Relaxed structures: LaInPo2

Films of LaInPo2 were cut with (010) or (110) faces. Each has the bulk's composition, and bare surfaces. Indices refer to the conventional cell of the ordered crystal (Amm2). The in-plane lattice was held at the bulk's, and all atoms relaxed.

LaInPo2 (Amm2), relaxed in vdW-DF (SIESTA):
{"group": "Amm2", "cell": {"a": 4.943, "b": 4.662, "c": 12.721}, "sites": [["In", "2b", 0.5, 0, 0.1907], ["La", "2a", 0, 0, 0.9993], ["Po", "2a", 0, 0, 0.7086], ["Po", "2b", 0.5, 0, 0.4316]]}

The (010) surface of LaInPo2 (Amm2), 8.9 Å film, relaxed in HSE06 (our DFT code):
16
Lattice="12.3472 0 0 0 4.7611 0 0 0 19.708" pbc="T T F"
Po 2.844 0 6.144
Po 11.396 2.381 6.13
In 8.562 2.381 6.816
La 5.975 0 7.044
In 2.449 2.381 8.115
La 12.323 0 8.218
Po 8.702 0 8.851
Po 5.292 2.381 9.133
Po 11.465 2.381 10.575
Po 2.529 0 10.857
La 6.15 0 11.49
In 8.623 2.381 11.593
La 12.148 0 12.664
In 2.388 2.381 12.892
Po 9.017 0 13.564
Po 5.223 2.381 13.578

The (010) surface of LaInPo2 (Amm2), 8.9 Å film, relaxed in PBEsol (our DFT code):
16
Lattice="12.1604 0 0 0 4.7178 0 0 0 19.708" pbc="T T F"
Po 2.756 0 6.216
Po 11.255 2.359 6.188
In 8.422 2.359 6.866
La 5.892 0 7.049
In 2.385 2.359 8.19
La 12.134 0 8.273
Po 8.585 0 8.896
Po 5.244 2.359 9.131
Po 11.324 2.359 10.577
Po 2.505 0 10.812
La 6.054 0 11.435
In 8.465 2.359 11.518
La 11.972 0 12.659
In 2.341 2.359 12.842
Po 8.836 0 13.492
Po 5.175 2.359 13.52

The (010) surface of LaInPo2 (Amm2), 8.9 Å film, relaxed in r2SCAN (our DFT code):
16
Lattice="12.4095 0 0 0 4.7718 0 0 0 19.708" pbc="T T F"
Po 2.865 0 6.127
Po 11.447 2.386 6.114
In 8.6 2.386 6.787
La 6.013 0 7.024
In 2.462 2.386 8.097
La 12.387 0 8.201
Po 8.749 0 8.824
Po 5.311 2.386 9.117
Po 11.516 2.386 10.591
Po 2.544 0 10.884
La 6.182 0 11.507
In 8.667 2.386 11.611
La 12.217 0 12.684
In 2.395 2.386 12.921
Po 9.07 0 13.581
Po 5.242 2.386 13.594

The (010) surface of LaInPo2 (Amm2), 8.9 Å film, relaxed in vdW-DF (SIESTA):
16
Lattice="12.7224 0 0 0 4.9422 0 0 0 19.708" pbc="T T F"
Po 11.771 2.471 5.926
Po 2.997 0 6.04
In 8.78 2.471 6.563
La 6.122 0 7.084
La 12.637 0 7.999
In 2.502 2.471 8.115
Po 9.015 0 8.709
Po 5.468 2.471 9.18
Po 11.829 2.471 10.528
Po 2.654 0 10.999
In 8.863 2.471 11.592
La 6.276 0 11.709
La 12.483 0 12.624
In 2.419 2.471 13.145
Po 9.359 0 13.668
Po 5.409 2.471 13.782

The (110) surface of LaInPo2 (Amm2), 9.7 Å film, relaxed in HSE06 (our DFT code):
24
Lattice="6.5758 0 0 0 12.3472 0 0 0 21.1164" pbc="T T F"
Po 1.594 2.598 6.428
Po 4.858 5.392 6.383
In 5.112 2.352 6.522
La 1.556 5.911 6.834
Po 3.121 8.704 7.915
La 3.087 0.044 8.021
Po 6.369 11.538 8.028
In 6.526 8.61 8.217
In 1.3 2.382 9.627
Po 4.625 2.563 9.755
La 4.67 6.203 9.755
Po 1.376 5.323 9.932
Po 2.933 11.497 11.185
La 6.215 0.029 11.362
Po 6.26 8.737 11.361
In 3.009 8.555 11.49
In 4.359 2.437 12.9
Po 4.516 5.364 13.088
La 1.223 6.218 13.096
Po 1.188 2.53 13.201
La 2.753 12.084 14.283
In 5.773 8.525 14.595
Po 2.716 8.771 14.688
Po 6.027 11.566 14.733

The (110) surface of LaInPo2 (Amm2), 9.7 Å film, relaxed in PBEsol (our DFT code):
24
Lattice="6.5014 0 0 0 12.1604 0 0 0 21.1164" pbc="T T F"
Po 4.828 5.348 6.433
Po 1.637 2.553 6.482
In 5.082 2.324 6.599
La 1.573 5.83 6.84
Po 3.092 8.592 7.998
Po 6.319 11.385 8.023
La 3.072 0.013 8.051
In 6.404 8.448 8.215
In 1.319 2.317 9.666
Po 4.585 2.534 9.773
La 4.618 6.079 9.786
Po 1.361 5.263 9.926
Po 2.9 11.344 11.191
La 6.144 -0.001 11.331
Po 6.177 8.614 11.343
In 2.941 8.397 11.45
In 4.358 2.368 12.902
Po 1.169 2.512 13.119
Po 4.443 5.305 13.094
La 1.189 6.094 13.065
La 2.688 11.91 14.277
In 5.68 8.404 14.517
Po 2.624 8.633 14.634
Po 5.934 11.429 14.683

The (110) surface of LaInPo2 (Amm2), 9.7 Å film, relaxed in r2SCAN (our DFT code):
24
Lattice="6.6026 0 0 0 12.4095 0 0 0 21.1164" pbc="T T F"
Po 1.594 2.616 6.416
Po 4.87 5.414 6.371
In 5.132 2.371 6.524
La 1.555 5.941 6.806
Po 3.107 8.751 7.903
La 3.091 0.044 8.006
Po 6.386 11.586 8.012
In 6.538 8.652 8.214
In 1.316 2.396 9.629
Po 4.649 2.579 9.75
La 4.682 6.237 9.755
Po 1.376 5.342 9.922
Po 2.951 11.547 11.195
La 6.248 0.032 11.361
Po 6.28 8.784 11.366
In 3.011 8.601 11.488
In 4.392 2.447 12.902
Po 4.544 5.382 13.104
La 1.236 6.249 13.111
Po 1.22 2.546 13.213
La 2.772 12.146 14.311
In 5.798 8.576 14.593
Po 2.733 8.821 14.7
Po 6.059 11.619 14.746

The (110) surface of LaInPo2 (Amm2), 9.7 Å film, relaxed in vdW-DF (SIESTA):
24
Lattice="6.7941 0 0 0 12.7224 0 0 0 21.1164" pbc="T T F"
In 5.386 2.409 6.288
Po 1.784 2.668 6.275
Po 5.13 5.603 6.261
La 1.704 6.021 6.719
Po 3.22 8.968 7.784
La 3.194 0.073 7.985
Po 6.575 11.911 8.016
In 6.751 8.862 8.116
In 1.386 2.447 9.691
Po 4.812 2.649 9.702
La 4.872 6.389 9.704
Po 1.455 5.492 9.894
Po 2.997 11.853 11.222
La 6.374 0.028 11.412
In 3.066 8.808 11.425
Po 6.435 9.01 11.414
In 4.495 2.501 13
Po 4.671 5.55 13.101
La 1.259 6.435 13.132
Po 1.233 2.607 13.332
La 2.749 12.382 14.397
In 5.86 8.77 14.828
Po 2.669 9.029 14.842
Po 6.116 11.964 14.855
